Relaxed structures from a DFT study of Hf on Al's site at the antiphase boundary on (110) in RuAl (Pm-3m)

They can include metastable forms and reference structures, such as a clean host or a free molecule. Learned potentials proposed many of the starting structures, and made any amorphous part.

A guest at one site (Al65HfRu66), relaxed in r2SCAN:
132
Lattice="0 8.4377 0 -8.9495 0 0 -1.4916 0.5593 23.3739" pbc="T T T"
Ru -8.94 1.819 0.938
Ru -5.959 1.818 0.939
Ru -2.974 1.819 0.939
Al -7.449 3.929 0.938
Al -4.468 3.928 0.939
Al -1.482 3.929 0.939
Ru -8.941 6.036 0.941
Ru -5.957 6.037 0.941
Ru -2.975 6.036 0.941
Al -7.449 8.147 0.934
Al -4.469 8.148 0.93
Al -1.481 8.147 0.93
Al -7.449 1.828 3.049
Al -4.466 1.83 3.046
Al -1.481 1.829 3.045
Ru -8.939 3.938 3.042
Ru -5.957 3.938 3.043
Ru -2.973 3.937 3.041
Ru -8.94 8.156 3.032
Ru -5.955 8.156 3.033
Ru -2.974 8.155 3.025
Al -7.448 6.047 3.051
Al -4.466 6.045 3.051
Al -1.481 6.046 3.051
Ru -8.943 1.831 5.148
Ru -5.953 1.831 5.148
Ru -2.972 1.839 5.142
Al -7.449 8.162 5.131
Al -4.448 8.159 5.128
Al -1.499 8.159 5.126
Al -7.448 3.941 5.156
Al -4.469 3.942 5.153
Al -1.477 3.943 5.153
Ru -2.974 6.048 5.151
Ru -8.938 6.056 5.155
Ru -5.957 6.055 5.156
Al -7.45 1.849 7.225
Al -4.448 1.836 7.234
Al -1.5 1.836 7.236
Al -7.45 6.036 7.25
Al -4.463 6.043 7.247
Al -1.486 6.042 7.247
Ru -8.967 8.165 7.235
Ru -5.933 8.166 7.234
Ru -8.946 3.935 7.279
Ru -5.951 3.935 7.279
Ru -2.973 3.944 7.265
Ru -2.974 8.153 7.268
Al -7.447 3.969 9.311
Al -4.424 3.98 9.311
Al -1.522 3.978 9.311
Al -4.446 8.19 9.316
Al -1.499 8.192 9.317
Hf -7.446 8.21 9.362
Ru -2.974 1.847 9.474
Ru -8.985 1.904 9.459
Ru -5.907 1.904 9.458
Ru -8.967 6.02 9.487
Ru -5.928 6.019 9.486
Ru -2.971 6.077 9.478
Ru -7.454 2.312 11.563
Ru -4.463 2.349 11.581
Ru -1.497 2.348 11.581
Ru -7.454 6.553 11.637
Ru -4.471 6.562 11.588
Ru -1.487 6.562 11.587
Al -8.941 4.428 11.731
Al -5.968 4.429 11.729
Al -2.978 4.453 11.743
Al -2.98 8.662 11.747
Al -8.972 8.669 11.794
Al -5.934 8.67 11.795
Al -8.941 2.355 13.797
Al -5.964 2.355 13.797
Al -2.978 2.366 13.804
Ru -7.452 4.457 13.781
Ru -4.473 4.467 13.773
Ru -1.483 4.466 13.773
Al -8.955 6.578 13.82
Al -5.95 6.578 13.82
Al -2.977 6.573 13.807
Ru -7.452 8.681 13.803
Ru -4.459 8.688 13.795
Ru -1.495 8.688 13.795
Ru -7.453 2.36 15.896
Ru -4.473 2.356 15.895
Ru -1.485 2.356 15.895
Al -8.95 4.467 15.894
Al -5.956 4.467 15.894
Al -2.978 4.465 15.889
Ru -7.454 6.567 15.903
Ru -4.467 6.574 15.904
Ru -1.491 6.575 15.903
Al -8.944 8.685 15.903
Al -5.963 8.684 15.902
Al -2.978 8.689 15.91
Al -8.945 2.363 17.996
Al -5.962 2.364 17.996
Al -2.979 2.363 17.995
Ru -7.454 4.473 18.005
Ru -4.47 4.473 18.005
Ru -1.49 4.473 18.005
Al -8.946 6.582 18.001
Al -5.962 6.582 18.001
Al -2.979 6.583 18.004
Ru -7.454 8.693 18.007
Ru -4.473 8.693 18.009
Ru -1.486 8.693 18.009
Ru -7.453 2.372 20.104
Ru -4.47 2.372 20.105
Ru -1.486 2.372 20.104
Al -8.945 4.48 20.108
Al -5.96 4.48 20.108
Al -2.978 4.48 20.109
Ru -7.454 6.589 20.107
Ru -4.471 6.59 20.108
Ru -1.486 6.59 20.108
Al -8.943 8.698 20.108
Al -5.962 8.698 20.109
Al -2.978 8.698 20.109
Al -8.942 2.374 22.209
Al -5.96 2.374 22.209
Al -2.976 2.374 22.208
Ru -7.451 4.483 22.21
Ru -4.468 4.483 22.211
Ru -1.485 4.483 22.21
Al -8.942 6.593 22.212
Al -5.96 6.593 22.211
Al -2.976 6.593 22.211
Ru -7.452 8.702 22.207
Ru -4.468 8.702 22.208
Ru -1.483 8.702 22.207

A guest at one site (Al65HfRu66), relaxed in r2SCAN:
132
Lattice="0 8.4377 0 -8.9495 0 0 -1.4916 0.5593 23.3739" pbc="T T T"
Ru -8.942 1.813 0.928
Ru -5.955 1.813 0.928
Ru -2.974 1.814 0.914
Al -7.449 3.923 0.935
Al -4.466 3.926 0.932
Al -1.483 3.926 0.932
Ru -8.939 6.033 0.937
Ru -5.959 6.032 0.937
Ru -2.974 6.032 0.937
Al -7.449 8.145 0.935
Al -4.466 8.141 0.933
Al -1.483 8.141 0.933
Al -7.449 1.817 3.026
Al -4.441 1.817 3.014
Al -1.506 1.817 3.013
Ru -8.941 3.924 3.038
Ru -5.954 3.925 3.038
Ru -2.973 3.93 3.033
Al -7.449 6.035 3.049
Ru -8.941 8.146 3.038
Ru -5.955 8.146 3.039
Ru -2.974 8.141 3.034
Al -4.466 6.036 3.05
Al -1.481 6.036 3.05
Ru -8.985 1.817 5.094
Ru -5.913 1.818 5.094
Al -7.449 3.937 5.142
Al -4.451 3.935 5.147
Al -1.497 3.936 5.147
Al -7.449 8.131 5.145
Al -4.453 8.134 5.149
Al -1.495 8.134 5.148
Ru -2.974 1.819 5.159
Ru -8.943 6.038 5.155
Ru -5.954 6.038 5.155
Ru -2.974 6.038 5.152
Hf -7.449 1.815 7.231
Al -4.458 1.81 7.266
Al -1.491 1.811 7.266
Ru -2.976 3.912 7.285
Ru -8.977 3.977 7.28
Ru -5.922 3.978 7.28
Al -7.45 6.03 7.253
Al -4.427 6.03 7.257
Al -1.522 6.03 7.256
Ru -8.976 8.085 7.286
Ru -5.923 8.085 7.286
Ru -2.975 8.15 7.285
Al -7.448 3.959 9.336
Al -4.453 3.951 9.337
Al -1.493 3.951 9.337
Al -7.448 8.152 9.343
Al -4.451 8.167 9.336
Al -1.494 8.168 9.336
Ru -8.966 1.829 9.531
Ru -5.927 1.828 9.532
Ru -2.973 1.831 9.51
Ru -8.947 6.044 9.481
Ru -5.948 6.044 9.482
Ru -2.971 6.045 9.487
Ru -7.457 2.362 11.609
Ru -4.464 2.364 11.613
Ru -1.499 2.365 11.612
Ru -7.453 6.575 11.58
Ru -4.473 6.577 11.583
Ru -1.487 6.575 11.583
Al -8.946 4.455 11.743
Al -5.961 4.454 11.742
Al -2.979 4.463 11.748
Al -8.946 8.671 11.748
Al -5.962 8.672 11.748
Al -2.979 8.672 11.747
Al -8.945 2.382 13.815
Al -5.961 2.382 13.814
Al -2.976 2.383 13.816
Ru -7.451 4.49 13.779
Ru -4.469 4.492 13.78
Ru -1.485 4.492 13.781
Al -8.942 6.599 13.801
Al -5.962 6.6 13.8
Al -2.977 6.6 13.801
Ru -7.452 8.708 13.78
Ru -4.468 8.707 13.779
Ru -1.486 8.707 13.779
Ru -7.453 2.371 15.9
Ru -4.47 2.372 15.9
Ru -1.486 2.372 15.901
Al -8.944 4.485 15.891
Al -5.962 4.484 15.892
Al -2.978 4.484 15.892
Ru -7.453 6.591 15.895
Ru -4.471 6.591 15.894
Ru -1.487 6.592 15.895
Al -8.945 8.702 15.892
Al -5.961 8.703 15.892
Al -2.978 8.703 15.893
Al -8.945 2.375 17.996
Al -5.962 2.375 17.997
Al -2.978 2.375 17.997
Ru -7.454 4.485 18
Ru -4.471 4.485 18
Ru -1.486 4.486 18
Al -8.945 6.594 17.995
Al -5.961 6.593 17.996
Al -2.979 6.593 17.995
Ru -7.454 8.703 18.001
Ru -4.47 8.703 18.001
Ru -1.487 8.703 18.001
Ru -7.454 2.378 20.099
Ru -4.47 2.378 20.099
Ru -1.486 2.378 20.1
Al -8.944 4.487 20.103
Al -5.961 4.486 20.102
Al -2.977 4.486 20.102
Ru -7.453 6.597 20.102
Ru -4.471 6.597 20.103
Ru -1.487 6.597 20.102
Al -8.944 8.705 20.104
Al -5.961 8.706 20.103
Al -2.978 8.705 20.103
Al -8.942 2.375 22.202
Al -5.963 2.375 22.196
Al -2.973 2.375 22.196
Ru -7.451 4.485 22.204
Ru -4.468 4.485 22.204
Ru -1.484 4.485 22.204
Al -8.943 6.594 22.206
Al -5.96 6.594 22.208
Al -2.976 6.594 22.208
Ru -7.451 8.703 22.205
Ru -4.468 8.703 22.204
Ru -1.485 8.703 22.205

A guest at one site (Al65HfRu66), relaxed in r2SCAN:
132
Lattice="0 8.4377 0 -8.9495 0 0 -1.4916 0.5593 23.3739" pbc="T T T"
Ru -8.942 1.812 0.934
Ru -5.956 1.812 0.934
Ru -2.975 1.816 0.926
Al -7.45 3.922 0.935
Al -4.467 3.923 0.935
Al -1.482 3.923 0.935
Ru -8.942 6.031 0.934
Ru -5.957 6.031 0.934
Ru -2.974 6.027 0.926
Al -7.45 8.141 0.916
Al -4.445 8.141 0.901
Al -1.505 8.142 0.9
Al -7.449 1.823 3.044
Al -4.449 1.826 3.039
Al -1.498 1.826 3.039
Ru -8.941 3.925 3.044
Ru -5.955 3.925 3.044
Ru -2.974 3.925 3.038
Al -7.449 6.028 3.043
Al -4.45 6.025 3.039
Al -1.498 6.024 3.039
Ru -8.987 8.143 2.982
Ru -5.91 8.144 2.983
Ru -2.973 8.143 3.042
Ru -2.974 1.805 5.165
Ru -8.984 1.871 5.164
Ru -5.913 1.871 5.164
Al -7.448 3.924 5.164
Al -4.425 3.925 5.165
Al -1.524 3.924 5.164
Ru -8.984 5.983 5.164
Ru -5.914 5.983 5.164
Ru -2.974 6.049 5.165
Hf -7.449 8.144 5.155
Al -4.461 8.143 5.166
Al -1.488 8.143 5.166
Al -7.449 1.822 7.274
Al -4.454 1.816 7.28
Al -1.495 1.816 7.279
Ru -8.942 3.92 7.287
Ru -5.956 3.92 7.287
Ru -2.975 3.919 7.297
Al -7.449 6.018 7.272
Al -4.454 6.021 7.278
Al -1.496 6.021 7.278
Ru -8.976 8.138 7.347
Ru -5.925 8.138 7.347
Ru -2.975 8.139 7.296
Al -7.446 3.953 9.325
Al -4.472 3.953 9.327
Al -1.475 3.954 9.326
Al -7.449 8.174 9.354
Al -4.441 8.175 9.365
Al -1.505 8.174 9.365
Ru -8.939 1.83 9.491
Ru -5.955 1.829 9.492
Ru -2.972 1.838 9.494
Ru -2.973 6.04 9.491
Ru -8.938 6.05 9.49
Ru -5.955 6.052 9.491
Ru -7.454 2.359 11.586
Ru -4.472 2.361 11.587
Ru -1.486 2.36 11.586
Ru -7.454 6.578 11.585
Ru -4.473 6.58 11.588
Ru -1.487 6.581 11.587
Al -8.945 4.455 11.741
Al -5.963 4.455 11.741
Al -2.979 4.455 11.737
Al -8.946 8.676 11.746
Al -5.961 8.676 11.746
Al -2.978 8.678 11.755
Al -8.943 2.383 13.798
Al -5.961 2.383 13.799
Al -2.976 2.382 13.799
Ru -7.452 4.49 13.774
Ru -4.468 4.49 13.774
Ru -1.486 4.49 13.773
Al -8.944 6.6 13.799
Al -5.961 6.6 13.8
Al -2.977 6.601 13.799
Ru -7.451 8.709 13.776
Ru -4.469 8.71 13.779
Ru -1.484 8.71 13.779
Ru -7.453 2.373 15.89
Ru -4.47 2.373 15.891
Ru -1.486 2.374 15.89
Al -8.945 4.485 15.886
Al -5.961 4.485 15.888
Al -2.978 4.485 15.888
Ru -7.453 6.591 15.89
Ru -4.47 6.592 15.891
Ru -1.487 6.591 15.89
Al -8.944 8.703 15.888
Al -5.962 8.704 15.888
Al -2.977 8.704 15.889
Al -8.945 2.374 17.99
Al -5.962 2.375 17.989
Al -2.977 2.375 17.989
Ru -7.455 4.485 17.997
Ru -4.471 4.484 17.997
Ru -1.487 4.485 17.997
Al -8.945 6.594 17.99
Al -5.962 6.593 17.99
Al -2.978 6.593 17.99
Ru -7.454 8.704 17.994
Ru -4.47 8.703 17.994
Ru -1.486 8.704 17.994
Ru -7.454 2.378 20.096
Ru -4.47 2.378 20.096
Ru -1.486 2.378 20.097
Al -8.944 4.486 20.099
Al -5.962 4.486 20.1
Al -2.977 4.486 20.1
Ru -7.454 6.596 20.097
Ru -4.47 6.596 20.096
Ru -1.486 6.596 20.096
Al -8.944 8.705 20.095
Al -5.964 8.705 20.09
Al -2.974 8.705 20.09
Al -8.943 2.373 22.204
Al -5.961 2.376 22.2
Al -2.975 2.376 22.201
Ru -7.453 4.483 22.202
Ru -4.468 4.483 22.201
Ru -1.483 4.483 22.202
Al -8.943 6.594 22.204
Al -5.961 6.591 22.2
Al -2.975 6.591 22.2
Ru -7.45 8.702 22.194
Ru -4.468 8.702 22.181
Ru -1.485 8.702 22.193

A guest at one site (Al65HfRu66), relaxed in r2SCAN:
132
Lattice="0 8.4377 0 -8.9495 0 0 -1.4916 0.5593 23.3739" pbc="T T T"
Ru -2.974 1.801 0.946
Ru -8.986 1.868 0.947
Ru -5.91 1.868 0.945
Al -7.449 3.923 0.944
Al -4.424 3.924 0.945
Al -1.525 3.923 0.943
Ru -8.987 5.977 0.947
Ru -5.911 5.976 0.945
Ru -2.973 6.043 0.946
Hf -7.449 8.142 0.946
Al -4.461 8.142 0.944
Al -1.488 8.143 0.942
Al -7.447 1.821 3.069
Al -4.45 1.826 3.078
Al -1.496 1.827 3.078
Ru -8.939 3.924 3.058
Ru -5.955 3.924 3.059
Ru -2.973 3.924 3.066
Al -7.447 6.028 3.071
Al -4.45 6.023 3.078
Al -1.497 6.022 3.079
Ru -8.987 8.143 3.119
Ru -5.908 8.143 3.121
Ru -2.971 8.143 3.062
Ru -8.939 1.818 5.174
Ru -5.957 1.817 5.174
Ru -2.973 1.821 5.182
Al -7.448 3.925 5.176
Al -4.467 3.924 5.174
Al -1.481 3.924 5.173
Ru -8.94 6.036 5.175
Ru -5.957 6.036 5.175
Ru -2.973 6.033 5.183
Al -7.449 8.143 5.192
Al -4.445 8.143 5.208
Al -1.501 8.143 5.208
Al -7.449 1.807 7.267
Al -4.467 1.809 7.27
Al -1.481 1.809 7.27
Ru -8.941 3.918 7.293
Ru -5.957 3.919 7.293
Ru -2.975 3.918 7.292
Al -7.449 6.026 7.267
Al -4.467 6.025 7.27
Al -1.482 6.025 7.27
Ru -8.941 8.137 7.301
Ru -5.957 8.137 7.301
Ru -2.975 8.137 7.312
Al -7.447 3.953 9.327
Al -4.464 3.952 9.325
Al -1.481 3.953 9.325
Al -7.448 8.171 9.332
Al -4.467 8.172 9.338
Al -1.478 8.172 9.338
Ru -8.937 1.83 9.483
Ru -5.955 1.829 9.483
Ru -2.971 1.83 9.484
Ru -8.938 6.047 9.483
Ru -5.956 6.048 9.483
Ru -2.972 6.047 9.484
Ru -7.454 2.363 11.577
Ru -4.472 2.362 11.577
Ru -1.487 2.362 11.577
Ru -7.456 6.581 11.577
Ru -4.472 6.581 11.577
Ru -1.489 6.581 11.578
Al -8.946 4.457 11.732
Al -5.963 4.457 11.732
Al -2.979 4.457 11.732
Al -8.945 8.677 11.731
Al -5.963 8.677 11.731
Al -2.979 8.677 11.732
Al -8.944 2.383 13.79
Al -5.961 2.383 13.789
Al -2.977 2.383 13.789
Ru -7.453 4.491 13.766
Ru -4.47 4.491 13.765
Ru -1.486 4.491 13.766
Al -8.944 6.602 13.79
Al -5.962 6.601 13.789
Al -2.977 6.602 13.79
Ru -7.453 8.71 13.763
Ru -4.469 8.71 13.762
Ru -1.485 8.71 13.763
Ru -7.454 2.373 15.881
Ru -4.471 2.374 15.88
Ru -1.487 2.373 15.881
Al -8.945 4.485 15.878
Al -5.962 4.485 15.88
Al -2.978 4.485 15.88
Ru -7.454 6.592 15.881
Ru -4.471 6.592 15.88
Ru -1.487 6.592 15.881
Al -8.945 8.704 15.875
Al -5.965 8.704 15.87
Al -2.975 8.704 15.87
Al -8.945 2.374 17.982
Al -5.964 2.377 17.98
Al -2.978 2.377 17.98
Ru -7.457 4.485 17.989
Ru -4.471 4.485 17.989
Ru -1.486 4.485 17.989
Al -8.945 6.595 17.983
Al -5.964 6.592 17.98
Al -2.978 6.592 17.98
Ru -7.453 8.704 17.981
Ru -4.471 8.704 17.968
Ru -1.488 8.704 17.98
Ru -7.454 2.379 20.09
Ru -4.47 2.383 20.083
Ru -1.488 2.378 20.09
Al -8.945 4.487 20.098
Al -5.963 4.486 20.097
Al -2.976 4.487 20.096
Ru -7.453 6.597 20.09
Ru -4.471 6.593 20.083
Ru -1.487 6.598 20.09
Al -8.944 8.705 20.078
Al -5.941 8.706 20.063
Al -2.999 8.705 20.062
Ru -7.407 8.703 22.144
Ru -1.529 8.703 22.144
Al -8.944 2.381 22.199
Al -5.945 2.384 22.191
Al -2.991 2.384 22.192
Ru -7.45 4.484 22.205
Ru -4.468 4.484 22.196
Ru -1.486 4.484 22.205
Al -8.944 6.586 22.198
Al -5.944 6.583 22.192
Al -2.991 6.583 22.192
Ru -4.469 8.703 22.2

A guest at one site (Al65HfRu66), relaxed in r2SCAN:
132
Lattice="0 8.4377 0 -8.9495 0 0 -1.4916 0.5593 23.3739" pbc="T T T"
Ru -8.984 1.814 1.014
Ru -5.912 1.814 1.014
Ru -2.972 1.812 0.956
Al -7.448 3.932 0.958
Al -4.451 3.934 0.964
Al -1.498 3.934 0.965
Ru -8.941 6.032 0.953
Ru -5.955 6.032 0.954
Ru -2.973 6.032 0.961
Al -7.448 8.135 0.956
Al -4.452 8.133 0.963
Al -1.496 8.132 0.964
Al -7.448 1.816 3.085
Al -4.444 1.816 3.1
Al -1.501 1.816 3.099
Ru -8.939 3.925 3.065
Ru -5.956 3.924 3.065
Ru -2.972 3.929 3.072
Al -7.447 6.034 3.067
Al -4.466 6.035 3.067
Al -1.48 6.035 3.066
Ru -8.938 8.143 3.064
Ru -5.956 8.144 3.064
Ru -2.972 8.14 3.071
Ru -8.941 1.818 5.179
Ru -5.955 1.818 5.179
Ru -2.973 1.818 5.19
Al -7.448 3.923 5.175
Al -4.466 3.927 5.177
Al -1.481 3.927 5.177
Ru -8.937 6.037 5.171
Ru -5.958 6.037 5.172
Ru -2.973 6.037 5.172
Al -7.448 8.146 5.175
Al -4.466 8.142 5.177
Al -1.481 8.142 5.177
Al -7.449 1.808 7.267
Al -4.469 1.808 7.272
Al -1.48 1.808 7.272
Ru -8.94 3.92 7.29
Ru -5.958 3.919 7.29
Ru -2.974 3.92 7.291
Al -7.449 6.027 7.265
Al -4.466 6.027 7.264
Al -1.482 6.027 7.263
Ru -8.94 8.137 7.29
Ru -5.957 8.138 7.29
Ru -2.974 8.137 7.291
Al -7.447 3.953 9.323
Al -4.464 3.953 9.323
Al -1.481 3.953 9.324
Al -7.447 8.171 9.324
Al -4.463 8.171 9.324
Al -1.481 8.171 9.324
Ru -8.938 1.829 9.478
Ru -5.956 1.829 9.479
Ru -2.972 1.829 9.479
Ru -8.937 6.049 9.477
Ru -5.954 6.048 9.477
Ru -2.971 6.048 9.477
Ru -7.455 2.361 11.572
Ru -4.472 2.362 11.571
Ru -1.488 2.362 11.571
Ru -7.456 6.579 11.573
Ru -4.473 6.58 11.573
Ru -1.489 6.58 11.573
Al -8.947 4.457 11.726
Al -5.963 4.457 11.726
Al -2.98 4.458 11.726
Al -8.946 8.675 11.726
Al -5.963 8.675 11.726
Al -2.98 8.675 11.727
Al -8.944 2.382 13.783
Al -5.964 2.382 13.778
Al -2.975 2.382 13.778
Ru -7.453 4.491 13.76
Ru -4.47 4.491 13.759
Ru -1.487 4.491 13.76
Al -8.945 6.601 13.784
Al -5.962 6.601 13.787
Al -2.978 6.601 13.786
Ru -7.453 8.709 13.76
Ru -4.47 8.709 13.759
Ru -1.486 8.709 13.76
Ru -7.452 2.373 15.871
Ru -4.471 2.373 15.86
Ru -1.489 2.372 15.87
Al -8.946 4.482 15.875
Al -5.963 4.486 15.873
Al -2.978 4.486 15.873
Ru -7.456 6.591 15.879
Ru -4.471 6.591 15.878
Ru -1.486 6.591 15.878
Al -8.945 8.705 15.875
Al -5.963 8.701 15.872
Al -2.978 8.701 15.873
Al -8.945 2.375 17.964
Al -5.943 2.375 17.951
Al -3 2.375 17.95
Ru -7.456 4.485 17.986
Ru -4.472 4.489 17.979
Ru -1.488 4.485 17.986
Al -8.946 6.594 17.983
Al -5.964 6.593 17.984
Al -2.978 6.594 17.983
Ru -7.454 8.703 17.985
Ru -4.471 8.7 17.978
Ru -1.488 8.704 17.985
Ru -7.409 2.377 20.036
Ru -1.532 2.377 20.036
Ru -4.472 2.378 20.094
Al -8.945 4.493 20.093
Al -5.948 4.496 20.085
Al -2.992 4.496 20.086
Ru -7.453 6.597 20.096
Ru -4.471 6.596 20.089
Ru -1.489 6.597 20.096
Al -8.945 8.697 20.092
Al -5.946 8.694 20.085
Al -2.993 8.694 20.086
Hf -8.942 2.375 22.212
Al -5.955 2.375 22.213
Al -2.98 2.375 22.211
Ru -7.405 4.539 22.212
Ru -4.468 4.472 22.212
Ru -1.53 4.539 22.214
Al -8.942 6.594 22.212
Al -5.918 6.594 22.213
Al -3.017 6.593 22.211
Ru -7.405 8.649 22.21
Ru -1.53 8.648 22.212
Ru -4.467 8.716 22.212
